Relaxed crystal structures

La2Ir4ZnGe3 (P-4m2), relaxed in r2SCAN:
{"group": "P-4m2", "cell": {"a": 4.241, "c": 10.359}, "sites": [["La", "2g", 0, 0.5, 0.2543], ["Ir", "1a", 0, 0, 0], ["Ir", "1b", 0.5, 0.5, 0], ["Ir", "2g", 0, 0.5, 0.6334], ["Zn", "1c", 0.5, 0.5, 0.5], ["Ge", "1d", 0, 0, 0.5], ["Ge", "2g", 0, 0.5, 0.8723]]}
